Relaxed structures: amorphous In30Si30W20Zn20 oxide

A learned potential made each cell by melting and quenching, and DFT then relaxed it at 0 K.

A cell of the glass, with its volume free (In10O63Si10W7Zn7), relaxed in r2SCAN+rVV10:
97
Lattice="10.8679 0 0 0 10.8679 0 0 0 10.8679" pbc="T T T"
In 10.202 4.717 0.029
Si 0.192 7.887 0.006
O 1.451 4.485 0.153
O 5.701 9.746 0.306
O 4.735 1.778 0.364
O 10.626 9.283 0.71
O 8.291 5.12 0.754
O 3.848 6.102 0.859
O 10.381 6.71 0.918
O 2.626 10.081 1.106
O 9.212 1.157 1.166
O 6.35 6.675 1.338
Zn 0.886 10.717 1.347
W 6.558 2.622 1.433
In 3.087 8.098 1.412
In 4.365 0.146 1.645
O 5.468 4.136 1.737
O 10.548 3.379 1.787
Si 5.119 5.735 1.822
Zn 6.288 8.577 1.785
In 1.737 3.877 2.06
O 8.165 9.032 2.121
O 6.285 1.004 2.151
In 8.674 6.496 2.261
O 7.976 2.994 2.482
O 2.944 2.378 2.604
O 4.609 8.983 2.629
O 0.323 0.958 2.839
W 9.778 2.042 2.832
O 2.201 7.008 3.026
O 4.729 6.214 3.321
O 3.973 0.485 3.809
O 8.655 0.756 3.806
O 1.148 4.876 3.798
O 7.359 7.211 3.823
W 8.205 9.831 3.776
O 9.521 5.795 3.995
O 3.527 4.303 4.23
W 3.84 2.342 4.305
O 10.069 3.138 4.323
W 3.058 6.115 4.314
O 5.629 2.542 4.459
Si 10.573 4.726 4.577
O 9.457 9.06 4.647
O 6.646 9.694 4.628
In 4.511 9.555 4.671
O 3.685 7.688 5.201
O 7.556 4.624 5.386
W 7.367 6.389 5.451
O 3.049 2.101 5.806
O 1.528 9.79 5.79
O 2.255 5.838 5.975
In 6.888 2.782 6.119
O 10.728 4.884 6.171
O 5.8 6.694 6.224
O 8.395 7.177 6.646
O 6.852 0.737 6.7
O 0.101 7.45 6.784
O 4.698 9.878 6.782
O 5.377 3.731 7.076
Si 1.364 6.445 7.176
W 0.712 9.279 7.201
O 10.009 10.117 7.175
O 8.571 2.656 7.44
In 4.303 7.733 7.394
Si 5.711 0.017 7.61
Zn 8.693 0.657 7.626
O 2.214 7.788 7.744
In 10.523 3.649 7.79
O 0.606 1.861 7.979
Zn 9.501 6.83 8.138
O 4.024 5.769 8.308
Si 5.098 4.543 8.395
O 1.171 5.399 8.396
O 4.99 1.134 8.549
O 6.586 9.946 8.602
O 1.506 10.294 8.577
O 9.378 5.111 8.922
Si 1.326 0.975 9.087
Zn 7.92 3.637 9.094
O 6.502 5.014 9.089
O 4.93 8.024 9.334
O 10.364 8.062 9.384
O 4.284 3.59 9.477
O 8.901 0.3 9.567
O 2.701 1.528 9.657
Si 4.23 1.979 9.709
Si 6.122 8.97 9.819
O 9.692 2.854 9.945
In 2.677 5.706 9.914
O 7.524 8.131 10.128
Zn 9.017 9.383 10.265
Zn 7.21 6.199 10.409
O 0.429 0.916 10.497
Si 9.691 1.349 10.509
O 7.153 2.569 10.649
O 1.778 7.532 10.723

A cell of the glass, with its volume free (In10O65Si11W7Zn7), relaxed in r2SCAN+rVV10:
100
Lattice="11.1294 0 0 0 11.1294 0 0 0 11.1294" pbc="T T T"
O 10.212 3.268 0.001
O 6.427 3.154 0.113
Zn 0.513 4.591 0.167
O 8.006 5.541 0.225
O 8.592 1.394 0.352
W 6.252 4.884 0.419
O 2.007 6.714 0.35
O 6.436 10.973 0.413
Si 8.036 10.97 0.387
Si 9.462 6.28 0.501
O 4.208 8.188 0.527
O 2.692 10.818 0.517
O 4.156 4.357 0.792
O 9.22 7.789 0.887
O 1.978 3.195 1.144
Si 9.423 2.517 1.215
In 4.72 10.118 1.315
In 1.357 1.199 1.633
In 10.575 9.114 1.615
O 8.747 10.277 1.642
W 2.784 7.591 1.712
O 10.198 5.437 1.756
O 4.84 1.014 1.988
O 5.942 5.515 2.07
O 10.536 1.907 2.213
O 8.533 3.511 2.164
O 1.183 8.145 2.426
O 6.461 8.931 2.522
O 3.493 9.155 2.737
In 3.357 4.283 2.834
O 3.414 6.361 2.817
O 0.314 10.67 2.794
Zn 6.695 7.022 2.947
Si 9.273 4.765 2.953
O 2.598 0.853 3.322
Si 4.171 1.311 3.419
O 8.231 5.874 3.469
W 7.808 9.772 3.491
O 9.207 8.71 3.582
O 8.179 0.455 3.704
O 1.547 4.159 3.676
O 4.332 2.844 3.937
In 1.946 9.909 3.903
In 10.216 0.808 4.056
O 10.13 4.258 4.211
O 4.836 0.405 4.635
Si 0.454 3.646 4.698
O 0.318 2.071 4.981
O 6.313 7.034 4.954
O 7.132 9.665 5.148
O 0.711 8.863 5.237
O 4.214 5.116 5.29
Zn 8.209 6.305 5.353
O 9.815 10.485 5.692
O 3.497 7.902 5.825
O 2.682 10.513 5.812
W 4.793 6.686 5.913
O 9.686 7.308 5.928
Zn 7.951 0.078 6.037
O 8.319 1.97 5.985
Si 4.075 0.189 6.053
Zn 4.311 3.317 6.116
O 0.8 4.301 6.174
W 10.427 8.837 6.373
O 8.214 4.84 6.55
O 3.728 1.571 6.8
W 7.764 3.23 7.135
O 4.902 10.323 7.063
O 5.995 3.171 7.174
In 2.476 9.171 7.381
O 3.199 4.143 7.604
O 5.236 6.575 7.601
O 0.479 8.674 7.817
O 9.095 9.032 7.815
W 1.467 4.315 7.888
O 7.345 10.92 7.952
O 0.878 5.951 8.228
O 9.899 0.353 8.33
Si 5.808 10.477 8.448
O 0.674 2.8 8.461
Si 8.796 10.38 8.629
Zn 3.398 1.271 8.718
O 8.509 2.928 8.728
O 2.835 7.898 8.928
O 2.239 10.76 8.952
O 5.897 9.081 9.194
O 5.188 0.576 9.253
In 10.285 1.907 9.533
In 4.689 7.53 9.605
In 0.893 7.454 9.676
O 2.055 4.426 10.025
O 5.548 5.767 10.176
O 8.577 10.198 10.209
O 3.667 2.298 10.324
Si 1.575 10.632 10.446
O 10.576 6.103 10.472
O 0.566 0.773 10.783
O 0.675 9.27 10.78
Zn 5.408 1.522 11.005
Si 3.013 3.572 11.026

A cell of the glass, with its volume free (In12O66Si10W7Zn7), relaxed in r2SCAN+rVV10:
102
Lattice="11.2462 0 0 0 11.2462 0 0 0 11.2462" pbc="T T T"
O 5.491 3.587 0.136
Zn 7.402 4.145 0.777
O 8.389 2.556 0.869
W 6.97 10.122 1.075
O 3.122 10.396 1.169
O 10.96 5.896 1.265
O 6.695 0.598 1.427
In 5.335 2.165 1.628
O 11.116 2.967 1.593
In 9.195 7.057 1.848
O 5.023 6.017 1.897
O 10.317 0.119 2.148
O 7.698 5.58 2.105
O 7.898 8.933 2.122
W 0.396 4.537 2.227
O 5.362 9.848 2.399
In 9.424 1.926 2.527
O 2.158 4.476 2.533
Si 3.969 10.724 2.502
O 4.128 1.049 2.754
O 5.827 3.675 3.009
O 0.289 9.115 3.034
W 6.145 5.663 3.294
Si 10.933 10.6 3.406
O 7.751 1.548 3.708
O 10.705 4.635 3.737
O 1.539 6.685 3.816
O 9.841 7.366 3.825
O 3.247 10.067 3.789
O 6.658 7.282 3.896
O 0.958 0.141 4.119
Zn 5.615 9.041 4.131
Zn 2.676 5.069 4.461
W 0.37 7.804 4.468
Zn 8.439 8.645 4.499
O 9.806 10.28 4.542
O 10.205 2.248 4.623
O 4.577 5.647 4.566
In 6.624 2.882 4.806
O 7.189 4.876 4.776
Si 2.1 10.496 4.843
O 7.027 9.864 5.008
In 8.208 0.233 5.237
O 1.317 3.955 5.354
O 4.425 8.245 5.381
O 1.403 9.132 5.387
W 10.823 3.64 5.564
O 5.091 1.663 5.678
O 2.847 0.061 6.044
O 9.676 4.91 6.077
O 0.064 7.093 6.084
Zn 8.068 6.043 6.185
W 4.566 6.741 6.296
O 7.743 2.006 6.416
O 8.678 7.955 6.42
O 3.084 5.614 6.565
O 6.204 6.302 6.8
W 4.229 0.819 7.012
O 8.677 10.604 7.118
O 10.896 2.898 7.307
Si 8.504 9.067 7.596
O 4.922 10.606 7.771
O 4.033 7.496 7.935
Zn 9.922 0.477 8.008
Si 7.348 2.241 7.973
O 3.256 1.823 8.112
In 10.767 7.061 8.058
O 0.531 0.375 8.15
O 5.78 1.904 8.25
O 7.493 3.852 8.255
O 8.878 6.129 8.433
O 0.592 5.139 8.476
O 7.187 8.781 8.523
In 2.56 5.95 8.608
Si 11.223 3.658 8.732
O 9.78 8.843 8.666
O 1.369 7.778 8.769
O 8.393 1.431 8.891
In 5.119 8.881 9.095
Si 8.511 4.71 9.169
O 9.824 3.853 9.522
Si 0.683 1.001 9.619
O 0.845 2.644 9.62
In 4.452 2.666 9.718
O 3.639 4.554 9.673
In 7.675 7.312 9.997
O 3.199 9.571 9.972
O 5.67 7.065 10.11
Si 1.997 8.331 10.203
O 10.547 0.505 10.375
O 1.877 0.511 10.541
O 7.805 5.229 10.514
O 2.815 7.004 10.673
In 10.231 9.642 10.713
O 4.396 0.847 10.805
Zn 8.785 1.307 10.779
Si 3.207 10.987 10.924
O 5.922 9.534 11.013
O 0.857 8.988 11.092
In 4.511 5.744 11.165
O 9.244 7.819 11.196
O 8.395 10.568 11.205

A cell of the glass, with its volume free (In10O65Si11W7Zn7), relaxed in r2SCAN+rVV10:
100
Lattice="11.0005 0 0 0 11.0005 0 0 0 11.0005" pbc="T T T"
O 6.969 2.813 0.069
In 5.055 4.993 0.226
O 6.926 5.886 0.191
O 8.896 8.563 0.274
O 2.944 1.051 0.484
Si 2.615 2.64 0.454
In 8.456 10.543 0.799
O 4.304 9.851 0.897
O 10.08 0.75 0.957
In 10.854 7.996 1.18
O 6.702 0.419 1.322
O 9.624 3.911 1.251
O 0.591 5.625 1.356
In 7.503 7.413 1.469
O 1.579 9.416 1.506
O 3.922 6.136 1.658
W 6.498 2.276 1.757
O 2.634 3.392 1.88
O 9.316 6.543 1.967
Si 10.171 5.179 2.089
Zn 9.908 2.167 2.217
O 5.857 4.01 2.168
Zn 2.28 5.229 2.311
O 4.926 1.602 2.455
Zn 5.197 10.503 2.45
O 5.874 7.798 2.611
O 7.94 9.379 2.695
O 7.871 2.365 2.893
Si 4.518 6.995 2.942
O 0.493 7.954 3.118
O 3.117 10.677 3.168
O 1.079 1.92 3.269
O 3.343 8.075 3.308
W 1.97 9.337 3.302
In 3.112 1.951 3.413
O 10.343 4.798 3.666
O 9.82 1.327 4.023
O 1.93 5.729 4.221
O 0.685 10.453 4.17
O 3.822 3.746 4.291
O 4.722 6.062 4.251
O 5.956 10.568 4.283
Si 0.355 1.03 4.378
In 5.918 4.221 4.396
O 7.803 5.001 4.385
W 7.755 9.29 4.553
O 9.144 8.198 4.745
Si 9.281 4.762 4.936
In 0.03 7.238 4.964
O 6.251 2.105 5.148
O 3.773 1.116 5.165
Si 5.302 0.732 5.318
In 8.283 1.789 5.302
W 3.131 5.043 5.421
O 1.697 8.462 5.389
O 8.428 10.654 5.387
O 0.764 1.525 5.893
O 9.422 3.448 5.883
O 6.731 8.445 5.868
O 9.929 5.86 6.001
O 2.031 3.968 6.299
O 4.911 4.577 6.413
O 3.175 6.591 6.497
Si 2.589 8.09 6.709
O 5.463 0.151 6.832
O 3.729 9.175 7.016
O 8.227 1.414 7.364
W 1.05 2.456 7.481
O 7.28 4.489 7.461
Si 6.862 8.036 7.477
O 5.895 6.763 7.594
Si 5.837 5.166 7.657
In 9.259 4.718 7.825
Si 4.827 10.067 7.827
O 1.531 7.942 7.933
O 8.361 7.784 7.954
O 0.278 4.012 8.135
O 2.657 2.214 8.165
O 6.077 9.182 8.346
O 0.071 1.396 8.49
O 5.899 1.947 8.786
Zn 4.302 2.972 8.833
W 7.654 1.782 8.984
O 5.11 4.762 9.046
O 4.065 10.691 9.151
O 8.819 3.165 9.376
Si 1.699 7.512 9.502
Zn 9.346 7.649 9.519
O 9.622 5.647 9.723
O 2.042 5.963 9.746
O 8.083 0.289 9.849
O 1.352 10.585 10.124
In 0.473 4.755 10.239
O 0.242 7.865 10.167
O 2.874 8.434 10.164
Zn 0.157 1.051 10.43
O 1.146 2.846 10.745
O 3.833 3.373 10.683
W 3.05 10.26 10.658
Zn 8.249 4.487 10.826

A cell of the glass, with its volume free (In10O63Si10W7Zn7), relaxed in r2SCAN+rVV10:
97
Lattice="10.8629 0 0 0 10.8629 0 0 0 10.8629" pbc="T T T"
O 2.157 6.087 0.024
Zn 8.205 5.093 0.225
O 7.604 0.157 0.401
Si 2.882 2.717 0.45
O 10.486 5.189 0.531
W 9.454 10.655 0.541
O 6.539 4.189 0.579
In 5.728 10.275 0.931
O 2.452 1.365 1.254
O 5.408 1.522 1.28
Si 5.122 4.657 1.318
O 3.772 3.67 1.439
O 3.713 9.715 1.389
O 9.29 9.149 1.466
O 9.787 1.2 1.603
O 8.617 6.149 1.833
O 1.266 9.831 2.001
O 5.041 6.097 2.075
O 6.174 8.648 2.053
Zn 4.358 7.996 2.192
Zn 7.914 7.984 2.278
W 10.311 5.455 2.478
O 0.77 6.568 2.746
W 2.279 0.165 2.821
O 0.084 3.839 2.836
O 5.654 3.871 2.93
W 5.465 2.017 2.991
O 6.804 0.933 3.398
O 3.909 1.29 3.512
In 9.965 1.969 3.484
O 3.204 7.085 3.569
O 1.061 1.108 3.703
O 8.472 3.401 3.717
O 2.952 9.827 4.057
In 5.224 5.767 4.173
O 9.557 5.783 4.242
O 7.937 8.364 4.286
O 0.333 8.504 4.348
W 1.735 7.383 4.572
O 9.17 0.527 4.793
Si 8.423 4.631 4.753
O 7.072 5.424 4.992
O 5.346 7.741 4.975
O 5.795 2.406 5.306
Zn 7.089 0.879 5.358
Si 6.722 8.488 5.374
O 1.195 5.959 5.496
In 9.561 8.051 5.484
O 6.197 10.017 5.642
O 4.353 4.668 5.7
In 4.129 9.529 5.758
O 2.469 8.154 6.05
O 9.071 4.109 6.178
Si 9.594 0.358 6.348
Si 5.179 3.417 6.405
O 0.074 1.188 6.651
O 1.31 3.544 6.685
O 3.279 0.257 6.778
O 7.439 7.992 6.778
O 9.856 9.678 6.806
O 8.233 1.02 7.082
Zn 2.883 4.59 7.095
In 10.753 5.023 7.107
O 9.559 6.727 7.081
O 3.946 2.9 7.388
O 6.281 3.891 7.541
Si 0.663 2.347 7.616
O 4.431 8.636 7.719
In 8.291 3.123 7.856
Zn 2.55 7.867 7.954
W 3.595 1.073 8.332
O 5.439 1.066 8.303
W 8.069 6.941 8.319
O 10.297 3.061 8.381
O 3.248 6.01 8.363
O 1.797 1.711 8.552
Zn 10.565 9.488 8.747
O 0.627 5.431 8.946
O 6.295 7.11 8.909
In 7.243 0.362 9.078
O 8.296 5.284 9.076
Si 5.209 8.342 9.083
O 1.319 8.587 9.141
O 8.873 7.991 9.411
O 9.149 10.619 9.416
O 3.381 10.635 9.529
O 7.497 2.404 9.581
In 5.686 3.374 9.588
O 5.987 9.57 9.762
O 3.865 2.405 10.023
Si 3.492 6.184 9.962
O 4.079 7.726 10.156
Si 0.96 5.017 10.437
O 4.605 5.138 10.483
O 0.269 10.521 10.625
O 1.585 3.544 10.772
In 2.115 9.564 10.825

A cell of the glass, with its volume free (In10O65Si11W7Zn7), relaxed in r2SCAN+rVV10:
100
Lattice="11.03 0 0 0 11.03 0 0 0 11.03" pbc="T T T"
In 3.641 1.052 0.117
O 2.085 2.649 0.076
Zn 9.024 9.352 0.053
O 5.161 10.485 0.224
O 2.648 6.434 0.319
Si 0.595 10.606 0.317
O 10.989 4.567 0.52
Zn 0.045 6.556 0.538
O 9.367 7.464 0.649
In 7.663 3.222 0.732
O 6.795 1.287 0.77
O 7.817 5.342 0.868
O 1.991 0.044 1.021
O 5.08 7.101 0.961
O 7.284 9.382 1.044
W 0.86 3.189 1.23
O 10.367 10.245 1.281
Si 3.556 7.05 1.535
O 10.843 1.865 1.723
O 5.778 3.728 1.706
Zn 6.164 5.703 1.743
W 6.686 10.836 1.897
O 3.942 1.762 2.013
O 3.096 8.447 2.081
O 0.666 6.955 2.254
Si 5.037 2.718 2.725
O 8.564 3.308 2.696
O 3.352 5.887 2.706
O 1.635 3.706 2.806
In 2.967 10.303 2.772
O 8.144 0.05 2.903
O 5.311 10.288 2.973
In 10.308 0.052 3.206
Si 0.608 8.066 3.438
O 0.981 9.644 3.353
O 6.062 1.795 3.59
Zn 1.095 5.497 3.611
O 5.802 5.782 3.635
O 4.158 3.643 3.843
Si 4.28 5.299 3.903
O 10.056 8.099 3.923
O 10.585 4.563 4.345
O 3.209 0.522 4.35
O 0.318 1.385 4.422
In 2.178 2.289 4.444
W 9 3.763 4.371
O 1.455 7.223 4.53
O 7.481 7.994 4.74
In 5.235 0.422 4.896
O 7.879 4.942 5.085
O 9.688 10.328 5.233
O 9.022 2.32 5.409
O 4.032 5.927 5.372
W 9.008 8.541 5.396
In 6.243 6.103 5.705
O 2.024 3.792 5.847
Zn 2.769 7.36 5.867
O 5.837 9.929 5.986
In 10.53 0.976 6.298
O 9.589 7.258 6.51
O 4.389 1.497 6.556
O 3.465 8.86 6.715
O 1.668 0.947 6.907
O 5.742 4.402 7.039
O 1.58 6.23 6.986
O 8.106 9.285 7.073
Si 6.45 9.144 7.207
O 6.408 7.448 7.256
W 1.815 4.562 7.498
O 8.402 4.055 7.715
W 3.194 1.288 7.831
O 6.85 1.652 7.943
O 1.14 8.966 7.986
O 9.835 1.413 8.101
W 6.804 3.445 8.131
O 0.244 4.101 8.104
Si 2.784 9.12 8.115
O 2.711 2.948 8.3
In 8.398 7.384 8.283
O 6.001 9.564 8.715
O 3.053 10.606 8.739
O 2.868 5.293 8.979
Zn 9.726 4.059 9.199
O 3.244 7.984 9.247
O 9.794 8.656 9.231
Si 0.337 8.468 9.29
O 4.516 1.499 9.35
In 6.379 0.376 9.616
O 9.114 5.84 9.604
Si 9.628 1.113 9.651
O 0.825 6.909 9.657
Si 2.485 6.637 9.762
O 6.585 3.765 9.873
O 8.475 0.015 10.019
O 7.219 7.41 10.123
O 0.065 0.624 10.225
O 9.206 2.57 10.354
O 0.947 9.214 10.595
Zn 5.712 8.573 10.723
Si 8.335 6.493 10.899
